Relaxed structures: In(101) on HfO2(110) (polar orthorhombic hafnia structure)

The metal film is strained to fit the substrate, and the learned potential PET-MAD placed it. DFT then relaxed the substrate's upper half and the film's two nearest planes, with the rest of the film rigid.

The strained film alone (44 In atoms), relaxed in r2SCAN+rVV10:
44
Lattice="-7.2482 5.0449 0 -7.2482 -10.0897 0 0 0 30.9217" pbc="T T F"
In -7.587 -4.803 17.297
In -5.68 -7.024 17.354
In -9.651 -2.64 17.423
In -5.596 -2.318 17.447
In -7.652 0.05 17.424
In -6.423 2.854 17.401
In -9.909 -6.891 17.505
In -12.049 -4.763 17.494
In -3.532 -4.73 17.461
In -2.242 -1.787 17.476
In -4.203 0.598 17.528
In -8.174 -6.764 20.004
In -13.734 -4.391 19.97
In -2.273 0.263 20
In -4.898 -6.172 20.113
In -10.286 -4.151 20.058
In -6.998 -3.566 20.056
In -3.697 -3.026 20.087
In -8.948 -0.906 20.07
In -5.709 -0.376 20.062
In -7.734 2.306 20.095
In -4.484 2.846 20.085
In -9.845 -8.073 22.556
In -6.55 -7.614 22.556
In -11.822 -5.321 22.556
In -8.527 -4.862 22.556
In -5.232 -4.404 22.556
In -10.504 -2.111 22.556
In -7.209 -1.652 22.556
In -3.915 -1.193 22.556
In -0.62 -0.735 22.556
In -9.186 1.1 22.556
In -5.891 1.558 22.556
In -8.066 -9.03 25.255
In -10.043 -6.278 25.255
In -6.748 -5.82 25.255
In -12.02 -3.527 25.255
In -8.725 -3.068 25.255
In -5.431 -2.609 25.255
In -2.136 -2.151 25.255
In -10.702 -0.316 25.255
In -7.408 0.142 25.255
In -4.113 0.601 25.255
In -6.09 3.353 25.255

The substrate's slab alone (36 Hf and 72 O atoms), relaxed in r2SCAN+rVV10:
108
Lattice="-7.2482 5.0449 0 -7.2482 -10.0897 0 0 0 30.9217" pbc="T T F"
O -6.848 -6.695 5.515
O -9.702 -3.844 5.5
O -6.848 -1.65 5.515
O -9.702 1.201 5.5
O -2.454 1.201 5.5
O -6.848 3.395 5.515
O -9.609 -6.276 5.672
O -9.609 -1.231 5.672
O -2.361 -1.231 5.672
Hf -11.287 -5.038 5.947
Hf -4.039 -5.038 5.947
Hf -4.039 0.007 5.947
Hf -7.954 -5.118 5.973
O -13.192 -4.218 6.04
O -5.944 -4.218 6.04
Hf -7.954 -0.073 5.973
Hf -0.706 -0.073 5.973
O -5.943 0.827 6.04
O -11.689 -6.856 6.796
O -11.689 -1.811 6.796
O -4.441 -1.812 6.796
Hf -9.733 -7.581 7.228
Hf -6.286 -7.548 7.247
Hf -9.733 -2.536 7.228
Hf -6.286 -2.503 7.247
Hf -2.484 -2.536 7.228
Hf -6.286 2.542 7.247
O -8.044 -8.823 7.596
O -8.044 -3.778 7.596
O -8.044 1.267 7.596
O -8.005 -6.28 7.702
O -10.879 -4.327 7.706
O -3.631 -4.327 7.706
O -8.005 -1.235 7.702
O -3.631 0.718 7.706
O -8.005 3.81 7.702
O -10.331 -6.873 9.101
O -13.146 -3.79 9.059
O -5.897 -3.79 9.059
O -10.331 -1.828 9.101
O -3.083 -1.828 9.101
O -5.897 1.255 9.059
O -5.811 -6.303 9.154
O -5.811 -1.258 9.154
O -5.811 3.787 9.154
Hf -7.611 -5.029 9.394
Hf -7.611 0.016 9.394
Hf -0.362 0.016 9.394
Hf -11.4 -5.067 9.566
Hf -4.152 -5.067 9.566
Hf -4.152 -0.022 9.566
O -9.432 -4.352 9.977
O -9.432 0.693 9.977
O -2.184 0.693 9.977
O -7.925 -6.874 10.413
O -7.925 -1.83 10.413
O -7.925 3.215 10.413
Hf -5.964 -7.589 10.815
Hf -5.964 -2.544 10.815
Hf -5.964 2.501 10.815
Hf -9.755 -7.55 10.987
Hf -9.755 -2.505 10.987
Hf -2.507 -2.505 10.987
O -11.555 -3.78 11.227
O -4.307 -3.78 11.227
O -4.307 1.264 11.227
O -7.035 -9.395 11.28
O -11.469 -6.312 11.321
O -7.035 -4.35 11.28
O -11.469 -1.267 11.321
O -4.221 -1.267 11.321
O -7.035 0.694 11.28
O -6.484 -6.848 12.676
O -9.361 -3.756 12.678
O -6.484 -1.803 12.676
O -9.361 1.289 12.678
O -2.113 1.289 12.678
O -6.484 3.242 12.676
O -9.322 -6.298 12.784
O -9.322 -1.254 12.784
O -2.074 -1.254 12.784
Hf -11.079 -5.023 13.134
Hf -3.831 -5.023 13.134
Hf -3.831 0.022 13.134
Hf -7.632 -5.057 13.153
Hf -7.632 -0.012 13.153
Hf -0.384 -0.012 13.153
O -12.924 -4.332 13.584
O -5.676 -4.332 13.584
O -5.676 0.713 13.584
O -11.421 -6.738 14.342
O -11.421 -1.693 14.342
O -4.173 -1.693 14.342
Hf -9.412 -7.639 14.407
Hf -6.078 -7.559 14.434
Hf -9.412 -2.594 14.407
Hf -2.164 -2.594 14.407
Hf -6.078 -2.514 14.434
Hf -6.078 2.53 14.434
O -7.757 -8.797 14.709
O -7.757 -3.752 14.709
O -7.757 1.293 14.709
O -7.664 -6.364 14.882
O -10.518 -4.17 14.865
O -3.27 -4.17 14.865
O -7.664 -1.319 14.882
O -3.27 0.875 14.865
O -7.664 3.726 14.882

The strained film alone (44 In atoms), relaxed in r2SCAN+rVV10:
44
Lattice="-7.2482 5.0449 0 -7.2482 -10.0897 0 0 0 30.9217" pbc="T T F"
In -7.869 -8.388 17.425
In -9.845 -5.637 17.425
In -6.551 -5.178 17.425
In -11.822 -2.885 17.425
In -8.528 -2.426 17.425
In -5.233 -1.968 17.425
In -1.938 -1.509 17.425
In -10.505 0.326 17.425
In -7.21 0.784 17.425
In -3.915 1.243 17.425
In -5.892 3.995 17.425
In -11.347 -6.948 20.017
In -8.052 -6.489 20.017
In -4.757 -6.031 20.017
In -13.323 -4.196 20.017
In -10.029 -3.737 20.017
In -6.734 -3.279 20.017
In -3.44 -2.82 20.017
In -8.711 -0.527 20.017
In -5.416 -0.068 20.017
In -2.122 0.39 20.017
In -7.393 2.683 20.017
In -9.578 -7.877 22.524
In -6.283 -7.419 22.524
In -11.555 -5.126 22.524
In -8.26 -4.667 22.524
In -4.965 -4.208 22.524
In -10.237 -1.915 22.524
In -6.942 -1.457 22.524
In -3.647 -0.998 22.524
In -8.919 1.295 22.524
In -5.624 1.754 22.524
In -7.601 4.505 22.524
In -7.799 -8.835 25.223
In -9.776 -6.083 25.223
In -6.481 -5.624 25.223
In -11.753 -3.331 25.223
In -8.458 -2.873 25.223
In -5.164 -2.414 25.223
In -1.869 -1.955 25.223
In -10.435 -0.121 25.223
In -7.14 0.338 25.223
In -3.846 0.796 25.223
In -5.822 3.548 25.223
